Relaxed structures: MgRh4Ge6

Films of MgRh4Ge6 with (001) faces were cut to different thicknesses. Each has the bulk's composition, and bare surfaces. Indices refer to the conventional cell of the ordered crystal (I-42m). The in-plane lattice was held at the bulk's, and all atoms relaxed.

MgRh4Ge6 (I-42m), relaxed in PBEsol:
{"group": "I-42m", "cell": {"a": 6.41, "c": 9.035}, "sites": [["Ge", "4c", 0, 0.5, 0], ["Ge", "8i", 0.1612, 0.1612, 0.7035], ["Mg", "2a", 0, 0, 0], ["Rh", "8i", 0.188, 0.188, 0.4195]]}

The (001) surface of MgRh4Ge6 (I-42m), 4.5 Å film, relaxed in r2SCAN:
11
Lattice="6.4368 0 0 0 6.4368 0 0 0 16.6767" pbc="T T F"
Ge 5.463 0.974 6.493
Ge 0.974 5.463 6.493
Rh 1.249 1.249 7.769
Rh 5.188 5.188 7.769
Ge 3.218 0 8.338
Ge 0 3.218 8.338
Mg 3.218 3.218 8.338
Rh 5.188 1.249 8.908
Rh 1.249 5.188 8.908
Ge 0.974 0.974 10.183
Ge 5.463 5.463 10.183

The (001) surface of MgRh4Ge6 (I-42m), 4.5 Å film, relaxed in PBEsol:
11
Lattice="6.4104 0 0 0 6.4104 0 0 0 16.6767" pbc="T T F"
Ge 5.427 0.984 6.499
Ge 0.984 5.427 6.499
Rh 1.238 1.238 7.752
Rh 5.172 5.172 7.752
Ge 3.205 0 8.338
Ge 0 3.205 8.338
Mg 3.205 3.205 8.338
Rh 5.172 1.238 8.925
Rh 1.238 5.172 8.925
Ge 0.984 0.984 10.178
Ge 5.427 5.427 10.178

The (001) surface of MgRh4Ge6 (I-42m), 9.0 Å film, relaxed in r2SCAN:
22
Lattice="6.4368 0 0 0 6.4368 0 0 0 21.1943" pbc="T T F"
Ge 5.449 0.988 6.433
Ge 0.988 5.449 6.433
Rh 1.154 1.154 7.777
Rh 5.282 5.282 7.777
Ge 3.218 0 8.123
Ge 0 3.218 8.123
Mg 3.218 3.218 8.133
Rh 5.13 1.307 9.037
Rh 1.307 5.13 9.037
Ge 0.972 0.972 10.183
Ge 5.465 5.465 10.183
Ge 4.19 2.247 11.012
Ge 2.247 4.19 11.012
Rh 1.911 1.911 12.158
Rh 4.525 4.525 12.158
Mg 0 0 13.062
Ge 3.218 0 13.072
Ge 0 3.218 13.072
Rh 4.373 2.064 13.417
Rh 2.064 4.373 13.417
Ge 2.23 2.23 14.761
Ge 4.207 4.207 14.761

The (001) surface of MgRh4Ge6 (I-42m), 9.0 Å film, relaxed in PBEsol:
22
Lattice="6.4104 0 0 0 6.4104 0 0 0 21.1943" pbc="T T F"
Ge 5.416 0.995 6.44
Ge 0.995 5.416 6.44
Rh 1.148 1.148 7.767
Rh 5.262 5.262 7.767
Ge 3.205 0 8.14
Ge 0 3.205 8.14
Mg 3.205 3.205 8.115
Rh 5.125 1.285 9.044
Rh 1.285 5.125 9.044
Ge 0.988 0.988 10.18
Ge 5.422 5.422 10.18
Ge 4.193 2.217 11.014
Ge 2.217 4.193 11.014
Rh 1.92 1.92 12.15
Rh 4.491 4.491 12.15
Mg 0 0 13.079
Ge 3.205 0 13.054
Ge 0 3.205 13.054
Rh 4.354 2.057 13.427
Rh 2.057 4.354 13.427
Ge 2.21 2.21 14.755
Ge 4.2 4.2 14.755

The (001) surface of MgRh4Ge6 (I-42m), 13.6 Å film, relaxed in r2SCAN:
33
Lattice="6.4368 0 0 0 6.4368 0 0 0 25.7119" pbc="T T F"
Ge 5.457 0.98 6.412
Ge 0.98 5.457 6.412
Rh 1.167 1.167 7.75
Rh 5.27 5.27 7.75
Ge 3.218 0 8.089
Ge 0 3.218 8.089
Mg 3.218 3.218 8.067
Rh 5.162 1.274 9.043
Rh 1.274 5.162 9.043
Ge 1.011 1.011 10.157
Ge 5.426 5.426 10.157
Ge 4.225 2.212 10.98
Ge 2.212 4.225 10.98
Rh 1.997 1.997 12.148
Rh 4.44 4.44 12.148
Mg 0 0 12.856
Ge 3.218 0 12.856
Ge 0 3.218 12.856
Rh 4.44 1.997 13.564
Rh 1.997 4.44 13.564
Ge 2.212 2.212 14.732
Ge 4.225 4.225 14.732
Ge 5.426 1.011 15.555
Ge 1.011 5.426 15.555
Rh 1.274 1.274 16.669
Rh 5.162 5.162 16.669
Ge 3.218 0 17.623
Ge 0 3.218 17.623
Mg 3.218 3.218 17.645
Rh 5.27 1.167 17.962
Rh 1.167 5.27 17.962
Ge 0.98 0.98 19.3
Ge 5.457 5.457 19.3

The (001) surface of MgRh4Ge6 (I-42m), 13.6 Å film, relaxed in PBEsol:
33
Lattice="6.4104 0 0 0 6.4104 0 0 0 25.7119" pbc="T T F"
Ge 5.423 0.987 6.425
Ge 0.987 5.423 6.425
Rh 1.163 1.163 7.746
Rh 5.247 5.247 7.746
Ge 3.205 0 8.108
Ge 0 3.205 8.108
Mg 3.205 3.205 8.061
Rh 5.158 1.253 9.052
Rh 1.253 5.158 9.052
Ge 1.028 1.028 10.159
Ge 5.382 5.382 10.159
Ge 4.224 2.187 10.984
Ge 2.187 4.224 10.984
Rh 1.998 1.998 12.147
Rh 4.412 4.412 12.147
Mg 0 0 12.856
Ge 3.205 0 12.856
Ge 0 3.205 12.856
Rh 4.412 1.998 13.565
Rh 1.998 4.412 13.565
Ge 2.187 2.187 14.728
Ge 4.224 4.224 14.728
Ge 5.382 1.028 15.553
Ge 1.028 5.382 15.553
Rh 1.253 1.253 16.659
Rh 5.158 5.158 16.659
Ge 3.205 0 17.604
Ge 0 3.205 17.604
Mg 3.205 3.205 17.651
Rh 5.247 1.163 17.966
Rh 1.163 5.247 17.966
Ge 0.987 0.987 19.287
Ge 5.423 5.423 19.287
